Relaxed surfaces of Ga4In2S5Se (Cc)

Miller indices refer to the conventional cell with roughly a = 11.1 Å, b = 6.4 Å, c = 16.0 Å, beta = 90.1°. A slab's termination, or an adsorbate's site, needn't be the most stable one. Unless it was free, the lattice is the bulk crystal's, which may come from another functional.

A (001) slab (8 Ga, 4 In, 10 S and 2 Se atoms), relaxed in r2SCAN+rVV10 with the first 12 atoms held:
24
Lattice="6.4095 0 0 3.1967 5.5555 0 0 0 27.2112" pbc="T T F"
In 1.062 1.846 10.878
Ga 4.241 3.71 10.909
Ga 7.445 5.535 11.052
S 5.201 1.874 12.005
S 5.35 5.432 12.049
S 2.195 3.788 12.056
Se 4.354 3.654 15.155
S 4.219 0.101 15.266
S 7.366 1.751 15.263
Ga 2.133 0.028 16.263
Ga 5.335 1.796 16.415
In 8.477 3.69 16.442
Se 5.35 1.958 7.154
S 2.202 3.613 7.283
S 5.202 5.521 7.287
Ga 1.092 1.844 8.279
Ga 4.229 3.732 8.428
In 7.44 5.517 8.458
Ga 5.321 1.82 18.895
In 5.313 5.55 18.864
Ga 8.5 3.685 19.038
S 4.367 0.009 20.036
S 7.363 1.922 20.038
S 4.207 3.565 19.995

A (027) slab (48 Ga, 24 In, 60 S and 12 Se atoms), relaxed in r2SCAN+rVV10 with the first 72 atoms held:
144
Lattice="11.097 0 0 5.5238 27.5607 0 0 0 27.9663" pbc="T T F"
Se 5.611 9.935 11.125
Ga 12.957 25.616 11.132
S 12.814 9.954 11.244
S 9.263 9.836 11.332
Ga 5.517 25.645 11.299
In 9.185 25.715 11.282
In 1.856 2.159 11.406
Ga 5.541 2.158 11.444
S 9.345 17.96 11.414
Ga 9.228 2.262 11.547
S 12.899 17.829 11.499
Ga 7.421 9.613 12.713
S 9.251 21.624 12.748
Ga 11.078 9.761 12.794
Se 5.599 21.396 12.774
S 12.802 21.502 12.831
S 7.363 2.057 12.915
In 3.649 9.723 12.855
S 3.809 1.934 13.011
S 11.001 1.866 12.997
Se 11.16 7.32 12.985
Ga 5.528 13.791 12.971
In 12.94 13.755 12.96
Ga 7.409 23.001 12.992
S 7.266 7.339 13.103
Ga 9.216 13.854 13.103
In 14.734 23.1 13.142
S 3.715 7.221 13.191
S 10.989 15.354 13.205
Ga 11.065 23.029 13.158
S 3.796 15.345 13.274
Ga 5.516 27.104 13.304
In 12.928 27.105 13.266
S 7.351 15.214 13.359
Ga 9.204 27.207 13.406
Ga 1.873 6.998 14.572
Se 11.148 18.781 14.634
S 14.8 19.009 14.608
Ga 5.529 7.146 14.653
In 9.198 7.107 14.714
S 7.253 18.887 14.691
Se 5.611 4.705 14.844
In 7.392 11.139 14.819
Ga 11.077 11.176 14.831
S 7.338 27.002 14.775
Ga 12.957 20.386 14.851
S 10.976 26.812 14.857
S 14.881 26.879 14.87
S 1.717 4.724 14.962
Ga 3.667 11.238 14.962
Ga 5.517 20.414 15.018
In 9.185 20.484 15.001
S 9.263 4.606 15.051
S 5.44 12.739 15.065
S 9.345 12.729 15.133
In 7.38 24.49 15.125
S 12.899 12.598 15.218
Ga 11.065 24.489 15.163
Ga 14.752 24.592 15.265
Ga 7.421 4.383 16.432
Ga 11.078 4.531 16.513
Se 5.599 16.166 16.493
S 12.802 16.271 16.55
S 9.251 16.393 16.467
In 3.649 4.492 16.574
S 12.887 24.387 16.634
In 1.843 8.524 16.679
Ga 5.528 8.561 16.69
S 5.428 24.197 16.716
S 9.333 24.264 16.73
Ga 9.216 8.623 16.822
S 10.989 10.123 16.924
Se 5.58 14.567 6.562
S 9.265 2.033 7.193
S 1.913 1.974 7.332
Se 5.672 2.032 7.394
S 12.744 15.674 7.7
Ga 11.132 2.96 7.989
Ga 7.512 3.628 8.039
In 3.858 4.039 8.025
Ga 7.178 14.206 8.161
In 3.758 14.76 8.339
S 8.754 15.602 8.758
Se 5.626 26.632 9.041
S 9.274 26.852 9.014
S 12.813 26.722 9.096
Se 11.141 12.597 9.21
Ga 1.939 0.682 9.256
Ga 11.237 15.067 9.296
Ga 5.557 0.729 9.448
In 9.202 0.739 9.42
S 7.215 12.307 9.353
S 3.693 12.507 9.483
In 7.313 6.029 9.769
Ga 11.073 4.38 9.979
S 5.234 16.472 10.007
Ga 3.775 6.109 10.227
S 5.422 4.327 10.764
Ga 12.921 12.245 10.84
Ga 5.484 12.375 10.942
Se 11.149 24.002 10.908
S 14.804 24.234 10.893
In 9.203 12.359 10.964
In 7.645 16.323 11.012
S 7.251 24.115 10.979
S 9.261 4.567 11.242
S 1.821 4.688 11.156
Ga 11.066 16.51 11.212
Ga 3.561 16.617 11.463
Ga 7.432 17.386 16.259
In 3.624 17.611 16.67
Ga 11.077 17.725 16.834
S 3.706 1.93 16.936
S 7.407 2.113 16.951
Se 11.178 2.13 16.99
S 3.798 10.116 16.98
Ga 5.432 21.896 16.996
In 12.777 21.893 16.956
S 7.346 9.988 17.07
Ga 9.179 21.986 17.101
Ga 5.539 2.395 18.129
In 7.428 5.948 18.534
Ga 11.071 5.933 18.523
S 7.244 21.796 18.46
Ga 1.947 2.308 18.648
S 10.876 21.586 18.587
S 14.759 21.915 18.596
Ga 3.613 6.024 18.719
S 5.422 7.52 18.762
Ga 10.918 19.2 18.788
S 1.778 7.396 18.936
S 9.354 7.528 18.855
In 9.34 2.048 19.042
S 4.921 18.444 19.079
In 7.198 19.406 19.055
Ga 14.377 19.889 19.428
Ga 5.49 3.849 20.104
S 9.101 18.571 20.104
S 12.651 19.015 20.332
S 10.945 4.599 20.354
S 7.335 4.83 20.817
S 3.698 4.969 20.778
In 1.763 3.007 21.437
Ga 9.278 3.372 21.694

A (11-3) slab (24 Ga, 12 In, 30 S and 6 Se atoms), relaxed in r2SCAN+rVV10 with the first 32 atoms held:
72
Lattice="6.4095 0 0 3.1591 23.0744 0 0 0 28.68" pbc="T T F"
S 7.558 21.998 11.614
In 4.27 8.963 11.809
In 1.038 5.924 12.251
S 5.403 11.18 12.304
S 7.361 15.939 12.425
In 5.31 21.173 12.455
S 0.988 0.3 12.944
In 8.471 18.155 12.915
S 5.213 5.111 13.105
Ga 7.448 10.33 13.078
S 2.148 12.362 13.447
Ga 4.306 7.159 13.683
Ga 8.511 22.511 13.696
Se 4.349 17.239 13.82
S 4.239 1.458 14.114
Ga 4.243 11.746 14.237
Ga 5.324 19.398 14.356
Se 2.148 6.477 14.564
Ga 2.122 0.884 14.885
Ga 7.435 8.631 14.884
S 5.195 13.773 14.86
S 7.41 18.76 15.125
S 1.186 2.933 15.459
Ga 8.526 20.778 15.469
S 5.41 7.748 15.629
In 7.466 12.973 15.655
In 4.234 9.934 16.096
S 2.19 15.189 16.149
In 5.348 2.108 16.3
S 4.148 19.949 16.27
In 5.259 22.164 16.761
S 2 9.121 16.95
S 5.102 5.706 7.152
S 4.476 17.939 7.741
In 0.793 5.207 8.167
S 2.214 7.263 8.436
In 2.4 17.409 8.782
S 7.363 19.439 9.067
Ga 4.25 6.326 9.171
S 5.353 8.39 9.616
Ga 5.324 18.501 9.783
Ga 0.856 3.425 10.063
S 4.214 20.555 10.277
Ga 7.445 7.779 10.39
Se 5.253 2.419 10.495
Ga 2.394 15.657 10.708
Ga 4.267 4.601 10.978
S 2.002 9.788 11.019
Ga 8.513 19.976 11.038
S 4.3 14.715 11.143
Ga 5.305 16.754 11.564
S 2.246 3.691 11.816
S 4.157 4.357 16.718
Ga 4.253 14.342 16.974
S 5.26 16.384 17.365
Ga 7.479 11.15 17.546
Ga 2.123 3.493 17.578
Se 7.554 21.249 17.683
Ga 7.163 15.47 17.866
S 1.097 5.514 17.996
Ga 5.377 0.331 18.229
Se 5.318 10.471 18.425
Ga 5.578 4.623 18.451
Ga 4.203 12.671 18.823
S 4.226 22.814 18.978
Ga 2.17 1.797 19.402
S 2.173 11.734 19.535
In 7.125 13.753 19.814
S 4.204 0.895 20.168
In 5.599 2.963 20.455
S 5.034 13.298 20.858
Se 1.357 2.466 21.584
